Relaxed point defects in TaCuAu2S4 (P-42m)

Each is one defect in a periodic cell, named by the atoms that it adds and removes. Nearby atoms may have rearranged, and its site needn't be the most stable one. Unless it was free, the lattice is the bulk crystal's, which may come from another functional.

S in place of one Ta atom (Au12Cu6S25Ta5, charge -3), loosely relaxed in r2SCAN:
48
Lattice="-5.8715 5.8715 5.604 -5.8715 -5.8715 5.604 11.743 0 5.604" pbc="T T T"
S -1.559 -1.607 1.655
Cu 0.226 -0.388 2.132
S 1.233 -1.316 4.041
S 4.607 1.342 4.141
S -1.521 1.155 4.522
Au 2.957 -0.166 5.324
Au 0.127 -3.051 5.353
Ta -5.861 -0.01 5.619
Ta 5.885 0.014 5.577
Au 9.887 0.075 5.629
Ta 0.001 -0.104 5.651
Au -0.487 2.792 5.96
Au -2.847 -0.038 6.598
S -7.191 -1.29 7
S 4.532 -1.248 6.959
S 1.339 1.245 6.988
S 7.237 1.238 6.982
S -4.669 1.357 7.084
S -1.38 4.676 7.081
S -3.988 -4.773 7.207
S -1.107 -1.54 7.154
S -5.858 -3.982 7.273
Cu 0.061 -5.827 8.376
Cu 0.158 -0.065 8.432
Cu -5.953 -0.023 8.411
Cu 5.835 0.103 8.404
S 4.045 -4.448 9.328
S -4.702 -1.493 9.724
S -1.246 1.224 9.734
Au 5.554 -2.778 9.762
S 7.248 -1.191 9.762
S 1.423 4.692 9.766
S 1.42 -1.304 9.883
S -7.237 1.172 9.866
S 4.622 1.427 9.895
Au -2.824 -0.612 10.853
Au -9.935 -0.193 10.92
Au 5.587 3.569 10.955
Au 0.721 2.912 11.114
Ta -5.853 -0.092 11.201
Ta 0.009 -0.009 11.214
Au 0.107 -2.933 11.37
Au 2.971 0.169 11.363
S -4.493 1.237 12.519
S -1.325 -1.331 12.605
S 1.245 1.281 12.743
Cu -0.181 -0.048 14.452
S 1.319 -1.697 14.849

S in place of one Ta atom (Au12Cu6S25Ta5, charge -5), loosely relaxed in r2SCAN:
48
Lattice="-5.8715 5.8715 5.604 -5.8715 -5.8715 5.604 11.743 0 5.604" pbc="T T T"
Cu -0.478 0.047 2.159
S 1.234 -1.314 3.995
S -1.383 1.14 4.124
Au 0.117 -3.032 5.246
Au 2.959 -0.151 5.344
Au -2.932 4.713 5.416
Ta -0.016 -0.097 5.551
Ta 5.935 0.014 5.587
Au 9.665 -0.042 5.559
Au -0.277 2.819 5.637
Au -5.809 4.001 5.622
Au -2.875 0.333 5.949
S 4.497 -1.266 6.914
S -7.269 -1.416 7.02
S -1.267 -1.415 7.008
S 1.282 1.23 6.964
S -4.774 1.266 6.999
S 7.284 1.169 7.073
S -5.115 -4.129 7.16
S -7.553 4.145 7.219
S -1.387 4.536 7.189
Cu 0.079 -5.807 8.403
S -3.507 -4.294 8.422
Cu -6.021 -0.073 8.379
Cu 0.003 -0.089 8.384
Cu 5.837 0.002 8.402
S 3.939 -4.502 9.326
S 7.227 -1.353 9.739
S -1.382 1.199 9.741
S -1.022 -4.396 9.798
Au 5.515 -2.931 9.823
S -4.758 -1.423 9.779
S 1.352 -1.25 9.849
S -7.293 1.25 9.768
S 1.316 4.552 9.758
S 4.624 1.268 9.881
Au 0.032 2.907 11.048
Au -2.993 -0.378 11.144
Ta 5.817 -0.188 11.199
Ta -6.052 -0.081 11.18
Ta -0.045 -0.009 11.216
Au 0.289 -2.911 11.434
Au 2.953 0.201 11.541
S -4.602 1.227 12.476
S -1.297 -1.345 12.655
S 1.158 1.343 12.687
Cu -0.14 0.054 14.328
S 1.401 -1.523 14.943

S in place of one Ta atom (Au12Cu6S25Ta5, charge -2, atomic moments summing to 0.8 μB), loosely relaxed in r2SCAN:
48
Lattice="-5.8715 5.8715 5.604 -5.8715 -5.8715 5.604 11.743 0 5.604" pbc="T T T"
Cu -0.059 -0.28 2.555
S 1.274 -1.386 4.101
S 4.657 1.286 4.133
S -1.405 1.224 4.386
Au 2.976 -0.071 5.437
Au -0.043 -3.012 5.477
Ta 0.039 -0.081 5.621
Ta -5.841 0.002 5.648
Ta 5.951 -0.005 5.605
Au 9.861 -0.021 5.587
Au -0.167 2.875 5.773
Au -2.853 0.169 6.179
S -6.27 -4.203 6.934
S -7.151 -1.299 7.036
S 4.607 -1.308 6.976
S 1.404 1.236 6.988
S 7.239 1.278 7.019
S -4.315 -4.706 7.125
S -1.192 -1.407 7.118
S -4.663 1.373 7.116
S -1.292 4.589 7.098
S -7.46 4.174 7.226
Cu -5.922 -0.024 8.45
Cu 0.128 -0.023 8.425
Cu 5.891 0.07 8.434
Cu 0.162 5.817 8.417
S 4.146 -4.533 9.288
Au 5.645 -2.86 9.761
S -4.595 -1.399 9.787
S 1.397 -1.315 9.841
S 7.297 -1.22 9.822
S -1.207 1.313 9.771
S -7.26 1.174 9.883
S 4.61 1.353 9.871
S 1.513 4.623 9.863
Au -9.911 -0.243 10.942
Au 5.657 3.525 10.97
Au -2.892 -0.115 11.072
Ta -5.854 -0.064 11.232
Ta 0.032 -0.025 11.231
Au 0.34 2.931 11.185
Au 0.081 -2.961 11.277
Au 2.983 0.055 11.334
S -1.328 -1.358 12.581
S -4.492 1.274 12.566
S 1.302 1.246 12.715
Cu -0.134 -0.16 14.297
S 1.385 -1.767 14.88

S in place of one Ta atom (Au12Cu6S25Ta5, charge -4, atomic moments summing to 0.8 μB), loosely relaxed in r2SCAN:
48
Lattice="-5.8715 5.8715 5.604 -5.8715 -5.8715 5.604 11.743 0 5.604" pbc="T T T"
S -1.523 -1.597 1.7
Cu 0.044 -0.082 2.336
S 1.239 -1.334 4.077
S 4.587 1.297 4.153
S -1.421 1.229 4.316
Au 2.919 -0.156 5.442
Au 0.016 -3.008 5.481
Ta -0.008 -0.076 5.6
Ta 5.87 -0.024 5.598
Au 9.892 0.053 5.657
Au -0.194 2.862 5.727
Au -2.903 0.167 6
S 4.528 -1.329 6.986
S 1.331 1.229 7.002
S 7.214 1.219 6.995
S -4.722 1.301 7.042
S -1.242 -1.423 7.073
S -7.252 -1.335 7.055
S -1.302 4.577 7.058
S -3.716 -4.913 7.206
S -5.389 -3.77 7.34
Cu 0.069 -0.085 8.414
Cu -5.96 -0.045 8.423
Cu 5.863 0.022 8.414
Cu 0.076 5.841 8.405
S 4.054 -4.493 9.359
S -1.277 1.257 9.742
Au 5.611 -2.891 9.843
S -4.615 -1.415 9.77
S 7.29 -1.276 9.784
S 1.388 4.602 9.835
S 1.352 -1.33 9.854
S -7.224 1.194 9.862
S 4.609 1.293 9.882
Au -9.855 -0.27 10.903
Au 5.683 3.636 11.01
Au -2.899 -0.287 11.063
Au 0.224 2.901 11.143
Ta -5.852 -0.059 11.219
Ta 5.842 -0.124 11.227
Ta -0.013 -0.031 11.224
Au 0.035 -2.973 11.317
Au 2.941 0.141 11.405
S -1.335 -1.342 12.627
S -4.501 1.26 12.584
S 1.212 1.273 12.72
Cu -0.144 -0.066 14.346
S 1.341 -1.75 14.817

S in place of one Au atom (Au11Cu6S25Ta6, charge -1), loosely relaxed in r2SCAN:
48
Lattice="-5.8715 5.8715 5.604 -5.8715 -5.8715 5.604 11.743 0 5.604" pbc="T T T"
S -1.25 -1.156 1.489
Cu 0.103 0.161 2.799
S 1.353 -1.247 4.165
S 4.635 1.311 4.192
S -1.253 1.412 4.212
S -3.623 4.661 5.058
Au -0.047 -2.873 5.443
Ta -5.868 -0.058 5.649
Au 3.006 -0.054 5.595
Ta 5.966 0.037 5.627
Au -2.922 0.13 5.603
Ta 0.054 0.06 5.603
Au 8.913 0.27 5.633
Au -5.607 -2.979 5.795
Au -0.098 3.005 5.816
S -4.352 -4.617 7.03
S 4.657 -1.315 7.011
S -1.279 -1.245 7
S -4.622 1.334 7.031
S 1.39 1.332 7.033
S -7.117 -1.401 7.109
S 7.207 1.375 7.089
S -1.24 4.697 7.136
Cu 0.171 -5.808 8.429
Cu 0.066 0.01 8.387
Cu 5.913 0.004 8.44
Cu -5.902 0.061 8.463
S 6.558 4.131 9.392
S -1.208 1.42 9.699
S 4.712 -4.477 9.843
S 1.282 -1.352 9.79
S -4.586 -1.259 9.81
S 7.245 -1.296 9.819
S 4.463 1.155 9.828
S 1.478 4.656 9.822
S -7.218 1.316 9.87
Au -2.933 0.198 10.945
Ta -11.533 -0.066 11.181
Ta -0.002 0.041 11.158
Ta -5.859 0.07 11.25
Au 0.249 2.97 11.167
Au -0.155 -2.909 11.307
Au 2.917 -0.319 11.355
Au 5.226 2.756 11.512
S -1.448 -1.189 12.519
S 1.344 1.27 12.626
S -4.49 1.41 12.594
Cu -0.111 0.084 13.923

S in place of one Au atom (Au11Cu6S25Ta6, charge -3), relaxed in r2SCAN:
48
Lattice="-5.8715 5.8715 5.604 -5.8715 -5.8715 5.604 11.743 0 5.604" pbc="T T T"
Cu 0.306 0.282 2.715
S 1.594 -1.084 4.102
S -1.344 1.12 4.103
Au 0.017 -2.793 4.207
S 4.786 0.981 4.154
Au -1.984 3.125 5.121
Ta -0.018 -0.163 5.509
Au -4.856 2.717 5.527
Au -3.001 -0.932 5.652
Ta -5.945 -0.034 5.679
Ta 6.207 0.033 5.689
S -2.825 5.051 6.158
Au 2.995 -0.012 6.81
S 1.107 1.337 6.882
S -6.626 4.655 6.869
S 1.065 -4.39 6.964
S -4.333 -4.239 6.97
Au -6.037 -2.683 6.989
S -1.215 -1.497 7.02
S 4.899 -1.335 7.057
S 7.241 1.553 7.125
S -4.571 1.1 7.172
S -0.289 4.061 7.439
Cu -0.221 0.08 8.321
Cu 6.048 0.114 8.477
Cu -6.246 0.225 8.53
S 0.93 -1.422 9.724
S -1.408 1.442 9.727
S 5.023 -4.497 9.848
S 6.972 -1.437 9.832
S -4.87 -1.157 9.823
S 4.621 1.384 9.802
Au 2.765 -0.002 9.864
S -7.462 1.44 9.999
S 1.929 4.71 10.078
Au -3.338 0.583 10.838
Ta -11.118 -0.09 11.095
Ta -0.318 -0.044 11.127
Au 1.061 2.848 11.169
Au -1.094 -3.095 11.268
Au 3.238 -4.695 11.363
Ta -6.158 -0.136 11.455
S -1.792 -1.254 12.512
S 1.119 0.987 12.593
S 4.151 -0.963 12.666
Cu -0.397 -0.305 14.008
Cu -5.21 -0.131 14.113
S 1.174 -1.594 14.913

Cu in place of one S atom (Au12Cu7S23Ta6, charge +1), loosely relaxed in r2SCAN:
48
Lattice="-5.8715 5.8715 5.604 -5.8715 -5.8715 5.604 11.743 0 5.604" pbc="T T T"
S -1.318 -1.303 1.367
Cu -0.178 -0.144 2.912
S 1.31 -1.273 4.201
S -1.326 1.322 4.213
S 4.559 1.356 4.188
Au 8.782 -0.008 5.539
Au -0.041 -2.91 5.63
Ta -5.854 0.009 5.616
Ta 0.011 0.04 5.648
Ta 5.868 0.02 5.605
Au 2.938 0.073 5.635
Au 0.035 2.968 5.599
Au -5.813 -2.989 5.703
Au -2.934 -0.08 5.659
S -7.137 -1.334 7.042
S 4.556 -1.289 7.033
S -4.553 1.334 7.034
S 7.198 1.313 7.035
S -1.325 4.615 7.037
S -1.291 -1.289 7.08
S 1.32 1.365 7.061
Cu -4.466 -4.533 7.222
Cu -0.001 -5.822 8.408
Cu -5.851 0.006 8.418
Cu 0.019 0.044 8.438
Cu 5.887 0.001 8.413
S 4.586 -4.55 9.791
S -4.529 -1.293 9.801
S 1.331 -1.294 9.791
S 7.184 -1.328 9.808
S -7.181 1.314 9.794
S -1.304 1.34 9.806
S 4.572 1.307 9.787
S 1.292 4.576 9.766
Au 5.904 2.931 11.126
Au 0.027 -2.916 11.236
Au -8.814 -0.014 11.238
Ta -5.847 0.036 11.221
Au -2.917 0.027 11.235
Ta 0.02 0.021 11.218
Au 2.965 -0.02 11.21
Au -0.005 2.955 11.234
S -1.294 -1.289 12.646
S 1.352 1.331 12.633
S -4.546 1.354 12.642
Cu 0.027 0.042 14.001
S 1.319 -1.26 15.397
Ta -0.032 -0.009 16.779

Cu in place of one S atom (Au12Cu7S23Ta6, charge -1), loosely relaxed in r2SCAN:
48
Lattice="-5.8715 5.8715 5.604 -5.8715 -5.8715 5.604 11.743 0 5.604" pbc="T T T"
S -1.321 -1.242 1.334
Cu 0.251 -0.335 2.784
S -1.17 1.118 4.011
S 4.534 1.235 4.135
S 1.349 -1.557 4.355
Au 0.15 2.832 5.152
Au 8.823 -0.012 5.392
Au -2.916 -0.023 5.52
Ta 0.016 -0.111 5.597
Ta 5.88 -0.023 5.574
Au -5.663 3.136 5.561
Au -0.2 -3.051 5.729
Au -5.712 -2.908 5.681
Au 2.945 -0.083 5.67
S -7.143 -1.159 6.941
S 7.205 1.329 6.928
S -1.243 4.371 6.945
S 1.287 1.298 6.964
S -4.499 1.431 6.964
S -1.384 -1.301 7.056
S 4.597 -1.292 7.07
Au -3.4 5.463 7.054
Cu -4.682 -4.218 7.392
Cu -0.02 0.026 8.383
Cu 5.868 0.137 8.367
Cu -5.869 0.155 8.359
Cu -0.045 5.736 8.368
S 4.434 -4.53 9.607
S -4.515 -1.263 9.642
S 1.332 -1.279 9.736
S 7.136 -1.216 9.75
S 4.582 1.487 9.729
S -1.325 1.315 9.775
S 1.287 4.484 9.772
S -7.237 1.201 9.857
Au -0.014 -2.952 11.1
Au 2.952 0.099 11.119
Ta 5.879 0.17 11.148
Ta 5.856 -5.647 11.184
Ta -5.881 -0.088 11.17
Au -2.939 0.016 11.198
Ta -0.003 -0.016 11.181
Au 0.038 2.921 11.281
S -1.312 -1.359 12.57
S -4.594 1.2 12.649
S 1.285 1.279 12.631
Cu -0.091 -0.02 13.997
S 1.38 -1.029 15.404

Cu in place of one S atom (Au12Cu7S23Ta6, charge -3), loosely relaxed in r2SCAN:
48
Lattice="-5.8715 5.8715 5.604 -5.8715 -5.8715 5.604 11.743 0 5.604" pbc="T T T"
S -1.353 -1.264 1.404
Cu -0.013 -0.041 2.801
S 1.284 -1.313 4.125
S -1.198 1.305 4.137
S 4.568 1.259 4.13
Au 2.937 -0.084 5.515
Au 8.824 0.005 5.504
Au 0.133 -2.966 5.632
Au -5.429 -2.938 5.606
Ta 5.878 -0.023 5.601
Ta -5.754 -5.668 5.662
Ta -0.044 -0.081 5.65
Au -0.009 2.902 5.687
Au -2.874 0.322 5.767
S -7.088 -1.25 7
S 4.559 -1.3 7.046
S 7.172 1.303 7.005
S -1.315 4.557 7.006
S -1.324 -1.377 7.098
S 1.32 1.215 7.058
S -4.61 1.477 7.058
Cu -4.51 -4.302 7.426
Cu 0.01 -0.077 8.448
Cu -5.862 0.089 8.413
Cu 5.826 0.075 8.412
Cu 0.027 5.803 8.389
S 4.471 -4.561 9.7
S -4.56 -1.365 9.684
S 4.462 1.36 9.744
S 1.361 -1.316 9.837
S 7.208 -1.113 9.813
S -1.281 1.282 9.786
S 1.302 4.509 9.79
S -7.171 1.275 9.886
Au -2.911 -0.14 11.068
Au 5.685 3.077 11.054
Au -0.017 -2.972 11.174
Ta -5.821 -0.064 11.197
Ta 0.002 -0.03 11.235
Ta 5.861 0.155 11.211
Au 0.082 2.909 11.27
Au 2.936 0.005 11.377
Au -8.896 0.24 11.575
S -1.349 -1.377 12.592
S -4.474 1.211 12.64
S 1.247 1.266 12.719
Cu -0.162 -0.074 14.038
S 1.246 -1.28 15.323

Cu in place of one Ta atom (Au12Cu7S24Ta5, charge -4), loosely relaxed in r2SCAN:
48
Lattice="-5.8715 5.8715 5.604 -5.8715 -5.8715 5.604 11.743 0 5.604" pbc="T T T"
S -1.696 -1.718 1.775
Cu -0.186 -0.087 2.351
S 1.145 -1.347 3.953
S -1.201 1.361 4.042
S 4.485 1.232 4.162
Au 2.884 -0.492 5.366
Au -0.226 -2.999 5.473
Ta -0.027 -0.053 5.498
Ta -5.828 -0.072 5.584
Ta 5.795 -0.068 5.578
Au -2.959 1.014 5.552
Au -4.35 -2.648 5.732
Au 9.461 -0.097 5.737
Au -0.142 2.841 5.982
S -1.324 -1.353 6.904
S 4.482 -1.44 6.936
S -7.061 -1.439 6.997
S 1.319 1.146 6.976
S 7.028 1.211 7.026
S -4.722 1.383 7.037
S -1.362 4.646 6.989
S -4.307 -4.464 7.249
Cu 0.031 -0.194 8.35
Cu -5.805 -0.141 8.402
Cu 5.607 -0.034 8.37
S 7.298 4.148 9.45
S 7.302 -1.095 9.609
S 4.258 -4.406 9.66
S -1.247 1.193 9.71
S -4.534 -1.453 9.789
S 1.311 -1.418 9.825
S -7.184 1.115 9.772
S 1.369 4.648 9.778
S 4.529 1.246 9.913
Au -2.837 -0.363 11.11
Au -9.758 -0.136 11.086
Au 0.574 2.82 11.069
Ta -5.813 -0.072 11.183
Ta 0.02 -0.063 11.188
Au 5.717 3.783 11.212
Au -0.055 -2.977 11.324
Cu 5.678 -4.525 11.362
Au 3.035 0.111 11.687
S -4.531 1.272 12.563
S -1.251 -1.273 12.73
S 1.205 1.217 12.76
Cu -5.859 0.016 13.98
Cu -0.123 -0.108 14.649

Cu in place of one Ta atom (Au12Cu7S24Ta5, charge -3, atomic moments summing to 0.8 μB), loosely relaxed in r2SCAN:
48
Lattice="-5.8715 5.8715 5.604 -5.8715 -5.8715 5.604 11.743 0 5.604" pbc="T T T"
S -1.69 -1.649 1.697
Cu -0.21 -0.108 2.493
S 1.212 -1.362 4.016
S 4.637 1.244 4.137
S -1.298 1.314 4.146
Au 2.943 -0.191 5.34
Au -0.118 -2.981 5.485
Au 9.219 -0.24 5.473
Ta 0.012 -0.037 5.52
Ta -5.878 -0.075 5.614
Ta 5.916 -0.049 5.609
Au -2.935 0.328 5.689
Au -0.058 2.892 5.698
Au -4.669 -2.788 5.756
S 4.523 -1.369 6.947
S 1.385 1.211 6.942
S -7.167 -1.364 7.035
S -1.285 -1.307 6.98
S -4.699 1.358 7.001
S 7.1 1.261 7.09
S -1.252 4.563 7.058
S -4.401 -4.54 7.275
Cu 0.086 -0.063 8.377
Cu -5.92 -0.013 8.405
Cu 5.678 0.014 8.399
Cu 0.143 5.82 8.401
S 4.337 -4.486 9.578
S 7.251 -1.197 9.673
S -4.558 -1.351 9.759
S 1.347 -1.343 9.834
S -1.247 1.258 9.752
S 1.432 4.53 9.842
S -7.268 1.174 9.859
S 4.549 1.294 9.893
Au -9.637 -0.029 10.983
Au -2.887 -0.176 11.169
Ta -5.838 -0.042 11.212
Ta 0.016 -0.045 11.229
Au 0.152 2.877 11.206
Au 5.793 3.933 11.208
Au 0.002 -2.972 11.296
Cu 5.542 -4.932 11.39
Au 2.972 0.143 11.472
S -4.498 1.293 12.585
S -1.294 -1.332 12.668
S 1.232 1.245 12.748
Cu -0.033 -0.138 14.444
S 1.505 -1.707 15.046

Ta in place of one S atom (Au12Cu6S23Ta7, charge +1), relaxed in r2SCAN:
48
Lattice="-5.8715 5.8715 5.604 -5.8715 -5.8715 5.604 11.743 0 5.604" pbc="T T T"
Ta -0.191 -0.01 0.219
Ta 0.814 1.03 2.658
Cu -0.232 -1.609 2.771
S -1.213 1.31 4.035
S 1.436 -1.028 4.054
Au 8.739 -0.008 4.334
Au 0.179 3.12 4.58
Au -0.755 -2.815 5.25
Au 2.8 1.135 5.325
Ta 5.807 -0.019 5.479
Au -3.021 -0.96 5.559
Ta 0.041 0.079 5.601
Au -5.731 2.966 5.764
Au -5.729 -3.177 6.439
S -1.151 4.58 6.657
Au -3.403 5.673 6.697
S -4.335 1.263 6.777
S 4.346 -1.175 6.887
S 1.237 -4.358 7.009
S -7.105 -1.157 7.002
S 7.257 1.037 6.959
S -1.206 -1.323 7.057
S 1.21 1.424 7.07
Cu 5.787 -0.113 8.293
Cu -5.612 0.097 8.26
Cu 0.144 -0.001 8.465
S -7.135 1.229 9.541
S -1.173 -4.4 9.624
S 1.067 4.404 9.647
S 6.963 -1.555 9.723
S -4.21 -1.012 9.687
S 4.67 1.388 9.657
S 4.67 -4.439 9.824
S 1.517 -1.215 9.834
S -1.341 1.074 9.822
S -10.354 -1.133 10.089
Ta 5.912 0.019 11.103
Ta -5.707 0.159 11.05
Au 0.836 -3.017 11.17
Au 3.004 0.873 11.246
Au -0.729 2.868 11.246
Ta 0.096 -0.035 11.287
S 4.159 4.333 12.4
Au -2.82 0.055 12.494
S 1.248 1.452 12.684
S -1.034 -1.433 12.771
Cu -5.917 -0.026 13.836
Cu 0.174 0.035 14.14

Ta in place of one S atom (Au12Cu6S23Ta7, charge -3), relaxed in r2SCAN:
48
Lattice="-5.8715 5.8715 5.604 -5.8715 -5.8715 5.604 11.743 0 5.604" pbc="T T T"
Ta 0.068 -0.05 0.155
Ta 1.583 1.047 2.353
Cu -0.731 -0.129 2.843
S 1.367 -1.016 3.889
S -1.5 1.381 4.273
Au 8.903 -0.073 4.429
Au 3.153 0.407 4.77
Ta 0.261 0.351 5.503
Au -3.398 0.955 5.508
Ta 6.028 -0.102 5.598
Au -5.341 -3.103 6.294
Au -3.058 5.4 6.334
S -0.851 -1.279 6.681
S -0.802 4.495 6.825
S 4.34 -1.173 6.862
S -5.085 1.594 6.969
Au 6.037 2.831 6.981
S 1.397 -4.258 7.065
S 1.491 1.453 7.109
Au -2.483 -3.109 7.165
S -7.142 -1.445 7.233
S 7.373 0.932 7.192
Cu 0.235 -0.043 8.243
Cu 5.699 -0.167 8.42
Cu -6.051 0.209 8.439
S -4.314 -0.747 9.608
S 1.173 -1.528 9.716
S 4.185 1.065 9.736
S -0.967 1.373 9.659
S -0.734 -4.409 9.752
S 1.287 4.288 9.799
S 4.764 -4.423 9.877
Au -4.549 -3.132 9.927
S 6.983 -1.327 9.988
S -7.19 1.438 9.967
Au 5.696 2.839 9.958
Ta 0.108 -0.028 11.15
Ta 5.607 -0.003 11.246
Ta -5.678 0.273 11.171
Au -2.709 1.143 11.222
Au 2.852 -1.296 11.309
Au -0.072 2.901 12.398
S 4.403 4.48 12.412
S -1.313 -1.22 12.552
S 1.49 1.196 12.594
Cu -5.529 -0.053 13.972
Cu 0.039 0.062 13.995
S 1.364 -1.303 15.351

Ta in place of one S atom (Au12Cu6S23Ta7, charge -2, atomic moments summing to 0.7 μB), relaxed in r2SCAN:
48
Lattice="-5.8715 5.8715 5.604 -5.8715 -5.8715 5.604 11.743 0 5.604" pbc="T T T"
S -1.301 -1.469 1.572
Ta 0.164 0.048 2.821
Au 2.478 1.181 3.814
Au 8.954 0.036 4.326
S -1.499 1.181 4.262
S 1.191 -1.601 4.379
Ta 6.017 0.089 5.482
Ta -5.872 5.72 5.621
Ta 0.095 0.112 5.662
Au -1.459 -3.074 5.755
S 4.439 -0.958 6.844
S -4.469 1.761 6.842
S 1.242 -4.308 6.894
Au -6.234 -3.604 6.916
Au -2.754 0.193 6.878
S 1.431 1.406 6.946
S -1.145 4.609 6.905
Au -3.421 5.598 6.941
S -6.771 -1.143 6.95
S 7.435 1.198 6.964
S -1.07 -1.352 7.261
Cu 5.882 0.084 8.293
Cu -5.552 0.371 8.291
Cu 0.411 0.179 8.489
Cu -6.239 3.123 8.811
S -7.374 1.255 9.614
S 4.444 1.338 9.594
S -1.011 -4.342 9.732
Au -5.537 -3.032 9.668
S -1.211 1.217 9.736
S 1.263 4.489 9.652
S -10.111 -1.076 9.787
S -4.386 -0.97 9.763
S 7.236 -1.004 9.782
Au 5.931 3.089 9.816
S 4.865 -4.347 9.877
S 1.703 -1.026 9.877
Au 1.013 -2.883 11.14
Ta -5.877 0.139 11.118
Ta 5.986 0.336 11.053
Ta 0.186 0.126 11.24
Au -0.943 3.03 11.188
Au -2.763 0.204 12.409
Au 3.076 0.171 12.351
S -1.004 -1.308 12.617
S 1.299 1.628 12.642
Cu -5.791 0.109 13.887
Cu 0.213 0.174 14.031

Ta in place of one Cu atom (Au12Cu5S24Ta7, charge +2), loosely relaxed in r2SCAN:
48
Lattice="-5.8715 5.8715 5.604 -5.8715 -5.8715 5.604 11.743 0 5.604" pbc="T T T"
S -1.356 -1.352 1.387
Ta -0.023 0.008 2.796
Cu 5.833 0.004 2.794
S 1.341 -1.33 4.194
S -1.381 1.34 4.209
S 4.525 1.304 4.198
Au 8.781 0.146 5.419
Au -5.72 2.903 5.46
Ta 5.872 -0.011 5.598
Au 0.166 2.946 5.65
Au -0.142 -2.957 5.725
Au -2.976 -0.219 5.74
Ta -0.009 0.006 5.696
Au 2.967 0.163 5.811
S -4.501 -4.554 7.009
S -7.207 -1.308 7.031
S 4.576 -1.31 7.05
S -4.553 1.309 7.021
S 7.21 1.307 7.003
S -1.312 4.536 6.999
S -1.305 -1.316 7.111
S 1.294 1.327 7.103
Cu -5.868 -0.006 8.402
Cu 5.913 -0.002 8.406
Cu -0.009 0.017 8.468
S 4.575 -4.541 9.718
S 7.177 -1.351 9.803
S -4.532 -1.303 9.78
S 1.313 -1.319 9.787
S -7.185 1.319 9.773
S -1.331 1.33 9.8
S 4.576 1.312 9.764
S 1.298 4.564 9.752
Au -8.753 -0.242 11.011
Au -0.013 -2.939 11.21
Au 5.721 -2.939 11.19
Ta -5.86 0.009 11.201
Au -2.937 0.014 11.248
Ta 0.001 0.007 11.204
Au 2.936 0.003 11.17
Ta 5.861 -0.002 11.206
Au -0.003 2.947 11.205
S -1.316 -1.309 12.628
S -4.579 1.324 12.646
S 1.333 1.333 12.606
Cu 0.005 0.034 13.943
S 1.298 -1.32 15.286
Ta 0.006 -0.004 16.714

Ta in place of one Cu atom (Au12Cu5S24Ta7, charge +1, atomic moments summing to 0.7 μB), loosely relaxed in r2SCAN:
48
Lattice="-5.8715 5.8715 5.604 -5.8715 -5.8715 5.604 11.743 0 5.604" pbc="T T T"
S -1.382 -1.347 1.368
Ta -0.025 -0.032 2.798
Cu 5.789 0.007 2.799
S 1.364 -1.32 4.211
S -1.358 1.34 4.198
S 4.496 1.274 4.235
Au 8.764 0.09 5.267
Ta -5.864 0.008 5.596
Ta 5.87 -0.04 5.598
Ta 0.012 0.021 5.7
Au 0.073 2.978 5.714
Au -0.044 -2.942 5.761
Au -2.963 -0.129 5.782
Au 2.985 0.118 5.982
S -4.532 -4.555 7.022
S -7.181 -1.31 7.017
S -4.567 1.34 7.029
S 7.238 1.275 6.968
S -1.372 4.59 6.989
S -1.297 -1.308 7.115
S 4.612 -1.349 7.087
S 1.284 1.363 7.141
Cu -5.865 0.008 8.402
Cu 5.949 0.001 8.398
Cu -0.014 0.019 8.477
S 4.585 -4.522 9.682
S 4.575 1.295 9.742
S 1.258 4.526 9.715
S -4.559 -1.307 9.796
S 1.306 -1.338 9.779
S 7.228 -1.311 9.802
S -1.347 1.307 9.816
S -7.155 1.364 9.762
Au -8.764 -0.116 10.921
Au 5.79 -2.911 11.124
Au 5.938 2.912 11.057
Au -0.011 -2.966 11.207
Ta -5.875 0.025 11.205
Ta 0 -0.017 11.206
Au 2.947 -0.032 11.151
Au -0.001 2.917 11.202
Au -2.946 -0.026 11.266
S -1.309 -1.335 12.635
S 1.346 1.309 12.595
S -4.572 1.304 12.672
Cu 0.013 0.022 13.936
S 1.296 -1.324 15.285
Ta -0.008 0.001 16.712

Ta in place of one Au atom (Au11Cu6S24Ta7, charge +2), loosely relaxed in r2SCAN:
48
Lattice="-5.8715 5.8715 5.604 -5.8715 -5.8715 5.604 11.743 0 5.604" pbc="T T T"
S -1.365 -1.263 1.435
Cu 0.053 -0.089 2.811
Cu 5.717 0.012 2.799
S -1.302 1.266 4.13
S 1.303 -1.381 4.248
S 4.498 1.35 4.203
Au 0.134 2.905 5.345
Au 8.737 0.029 5.497
Au -2.934 -0.14 5.61
Ta -5.848 -0.007 5.589
Ta -0.016 -0.004 5.616
Ta 5.83 0.017 5.603
Au 2.907 0.027 5.674
Au 0.086 -2.941 5.836
Au -6.016 2.904 5.845
S -4.414 -4.63 6.996
S -7.16 -1.387 6.957
S 7.192 1.325 6.995
S 1.268 1.375 7.009
S -1.498 4.588 6.964
S -1.319 -1.298 7.084
S 4.534 -1.278 7.063
S -4.568 1.27 7.071
Cu -5.911 -0.09 8.389
Cu -0.004 0.063 8.418
Cu 5.877 0.054 8.393
S 4.571 -4.62 9.725
S 1.338 -1.278 9.747
S 7.201 -1.299 9.727
S 1.215 4.556 9.748
S -10.248 -1.279 9.85
S -4.507 -1.26 9.774
S -7.332 1.242 9.803
S -1.325 1.327 9.818
S 4.605 1.364 9.804
Au 5.835 -2.955 10.981
Au 2.971 0.006 11.143
Au 0.069 -2.914 11.166
Ta -8.803 0.014 11.202
Ta -5.83 -0.016 11.209
Ta 0.043 0.018 11.208
Ta 5.822 5.851 11.204
Au -2.87 0.021 11.318
Au -0.07 2.954 11.257
S 1.377 1.348 12.611
S -1.218 -1.313 12.669
S -4.579 1.245 12.696
Cu 0.137 0.023 14.008
